Relaxed structures from a DFT study of AlMe2(OiPr) adsorbed on fluorinated monoclinic HfO2(001), with 7.6 bridging F per nm²

They can include metastable forms and reference structures, such as a clean host or a free molecule. Learned potentials proposed many of the starting structures, and made any amorphous part.

A slab (AlC5F16H13Hf32O57), relaxed in r2SCAN+rVV10 with the first 28 atoms held:
124
Lattice="10.179 0 0 0 10.3684 0 0 0 34" pbc="T T F"
F 4.031 1.17 5
F 9.121 1.17 5
F 4.032 6.354 5
F 9.121 6.354 5
O 4.256 3.743 5.235
O 9.346 3.743 5.235
O 4.256 8.927 5.235
O 9.346 8.927 5.235
F 1.398 0.967 5.609
F 6.487 0.967 5.609
F 1.398 6.151 5.609
F 6.488 6.151 5.609
Hf 3.034 4.912 6.149
Hf 8.123 4.912 6.149
Hf 3.034 10.096 6.149
Hf 8.123 10.096 6.149
Hf 0.001 2.387 6.374
Hf 5.09 2.387 6.374
Hf 0.001 7.572 6.374
Hf 5.09 7.572 6.374
O 1.676 3.53 6.748
O 6.765 3.53 6.748
O 1.676 8.714 6.748
O 6.765 8.714 6.748
O 3.606 1.24 7.465
O 8.695 1.24 7.466
O 3.606 6.424 7.466
O 8.695 6.424 7.465
O 4.042 3.889 7.769
O 9.124 3.89 7.775
O 4.037 9.073 7.767
O 9.127 9.072 7.765
O 0.853 1.599 8.263
O 5.94 1.6 8.262
O 0.848 6.785 8.268
O 5.945 6.78 8.266
Hf 2.462 2.775 8.662
Hf 7.543 2.781 8.669
Hf 2.461 7.955 8.66
Hf 7.553 7.958 8.666
Hf 4.703 0.227 9.108
Hf 9.796 0.225 9.108
Hf 4.722 5.405 9.12
Hf 9.794 5.41 9.118
O 1.276 4.229 9.433
O 1.267 9.398 9.445
O 6.356 9.4 9.443
O 6.371 4.223 9.469
O 3.137 1.323 10.052
O 8.226 1.327 10.051
O 3.145 6.508 10.056
O 8.221 6.508 10.082
O 3.623 3.842 10.336
O 3.608 9.029 10.338
O 8.704 9.021 10.332
O 8.709 3.853 10.358
O 0.383 0.939 10.949
O 5.49 0.956 10.938
O 0.389 6.123 10.963
O 5.486 6.131 10.97
Hf 2.052 4.936 11.277
Hf 7.163 4.958 11.334
Hf 2.035 10.119 11.282
Hf 7.149 10.136 11.265
Hf 4.305 2.398 11.724
Hf 9.384 2.412 11.735
Hf 4.269 7.576 11.722
Hf 9.367 7.567 11.754
O 0.864 3.513 12.076
O 5.937 3.549 12.12
O 0.807 8.738 12.128
O 5.885 8.766 12.113
O 2.724 1.272 12.626
O 7.801 1.291 12.629
O 2.689 6.46 12.638
O 7.767 6.492 12.718
O 3.177 3.931 12.909
O 3.142 9.105 12.922
O 8.238 9.131 12.888
O 8.293 3.955 12.97
O -0.001 1.63 13.637
O 5.033 6.857 13.646
O 5.066 1.648 13.652
O 10.126 6.848 13.665
Hf 6.716 7.984 13.945
Hf 1.698 2.732 13.975
Hf 6.763 2.77 14
Hf 1.65 7.948 14.024
Hf 3.716 0.25 14.25
Hf 8.812 0.267 14.238
Hf 3.705 5.444 14.253
Hf 8.858 5.46 14.446
F 0.315 4.158 14.637
F 5.348 4.221 14.731
F 0.264 9.389 14.778
F 5.356 9.399 14.764
O 2.494 1.403 15.178
O 7.604 1.427 15.171
O 2.468 6.593 15.184
O 7.416 6.652 15.287
F 7.787 9.169 15.315
F 2.735 3.965 15.375
F 7.718 3.972 15.4
F 2.727 9.16 15.39
O 9.407 5.802 16.453
H 1.133 5.079 16.64
H 9.688 3.174 16.889
Al 7.857 6.609 17.099
C 0.256 5.174 17.277
H 6.506 4.431 17.574
H 9.111 8.833 17.581
C 9.964 3.807 17.734
H 5.571 5.877 17.943
H 7.392 9.017 17.89
C 6.574 5.434 17.999
C 8.23 8.319 17.977
H 0.888 7.075 18.082
H 0.583 3.312 18.291
H 9.09 3.892 18.383
C 0.594 6.086 18.435
H 1.428 5.66 18.996
H 8.4 8.167 19.048
H 6.783 5.325 19.069
H 9.929 6.195 19.121

A slab (AlC5F16H13Hf32O57), relaxed in r2SCAN+rVV10 with the first 28 atoms held:
124
Lattice="10.179 0 0 0 10.3684 0 0 0 34" pbc="T T F"
F 4.031 1.17 5
F 9.121 1.17 5
F 4.032 6.354 5
F 9.121 6.354 5
O 4.256 3.743 5.235
O 9.346 3.743 5.235
O 4.256 8.927 5.235
O 9.346 8.927 5.235
F 1.398 0.967 5.609
F 6.487 0.967 5.609
F 1.398 6.151 5.609
F 6.488 6.151 5.609
Hf 3.034 4.912 6.149
Hf 8.123 4.912 6.149
Hf 3.034 10.096 6.149
Hf 8.123 10.096 6.149
Hf 0.001 2.387 6.374
Hf 5.09 2.387 6.374
Hf 0.001 7.572 6.374
Hf 5.09 7.572 6.374
O 1.676 3.53 6.748
O 6.765 3.53 6.748
O 1.676 8.714 6.748
O 6.765 8.714 6.748
O 3.606 1.24 7.465
O 8.695 1.24 7.466
O 3.606 6.424 7.466
O 8.695 6.424 7.465
O 4.038 3.888 7.767
O 9.127 3.889 7.768
O 4.042 9.073 7.768
O 9.121 9.074 7.784
O 0.848 1.601 8.271
O 5.943 1.6 8.265
O 0.853 6.784 8.264
O 5.94 6.787 8.263
Hf 2.461 2.772 8.662
Hf 7.552 2.774 8.664
Hf 2.461 7.961 8.661
Hf 7.541 7.965 8.677
Hf 4.723 0.221 9.117
Hf 9.794 0.228 9.12
Hf 4.706 5.409 9.108
Hf 9.794 5.413 9.108
O 1.264 4.214 9.448
O 6.362 4.222 9.443
O 1.275 9.413 9.438
O 6.378 9.413 9.467
O 3.146 1.325 10.055
O 8.231 1.327 10.056
O 3.139 6.511 10.051
O 8.23 6.516 10.057
O 3.609 3.85 10.336
O 8.705 3.845 10.34
O 3.624 9.03 10.335
O 8.711 9.044 10.397
O 5.49 6.14 10.94
O 0.39 0.941 10.973
O 5.487 0.942 10.964
O 0.384 6.126 10.952
Hf 2.042 4.937 11.282
Hf 7.144 4.952 11.279
Hf 2.051 10.12 11.281
Hf 7.163 10.151 11.341
Hf 4.281 2.393 11.72
Hf 9.375 2.402 11.736
Hf 4.299 7.584 11.712
Hf 9.395 7.584 11.75
O 0.825 3.557 12.137
O 5.896 3.574 12.102
O 0.871 8.687 12.078
O 5.939 8.726 12.114
O 2.689 1.271 12.639
O 7.807 1.335 12.636
O 2.732 6.451 12.627
O 7.799 6.486 12.645
O 3.159 3.92 12.92
O 8.247 3.966 12.91
O 3.187 9.109 12.916
O 8.247 9.162 13.057
O 5.026 1.678 13.627
O 5.076 6.828 13.636
O 10.176 6.805 13.645
O 10.119 1.707 13.712
Hf 1.676 2.767 14.019
Hf 6.733 2.771 13.975
Hf 1.706 7.916 13.992
Hf 6.747 7.926 13.993
Hf 3.737 5.424 14.246
Hf 3.725 0.255 14.25
Hf 8.816 5.437 14.266
Hf 8.847 0.333 14.437
F 0.351 9.344 14.594
F 0.307 4.235 14.78
F 5.394 4.231 14.776
F 5.424 9.409 14.754
O 7.348 1.352 15.139
O 2.499 1.409 15.18
O 2.532 6.584 15.18
O 7.561 6.585 15.183
F 7.87 3.927 15.377
F 2.757 3.965 15.393
F 2.776 9.148 15.388
F 7.853 9.067 15.596
H 0.013 7.269 16.334
O 9.456 0.318 16.501
H 0.281 2.101 16.465
C 10.053 1.423 17.225
Al 8.724 9.182 17.238
C 9.949 7.66 17.33
H 1.719 0.338 17.449
H 8.171 2.459 17.392
H 0.731 7.891 17.799
H 9.509 6.828 17.889
C 9.007 2.17 18.027
C 1.014 0.892 18.067
H 6.685 10.317 18.298
H 1.541 1.717 18.55
H 9.451 3.072 18.453
H 6.693 8.587 18.639
C 7.33 9.475 18.561
H 8.634 1.553 18.846
H 0.628 0.235 18.854
H 7.715 9.662 19.568
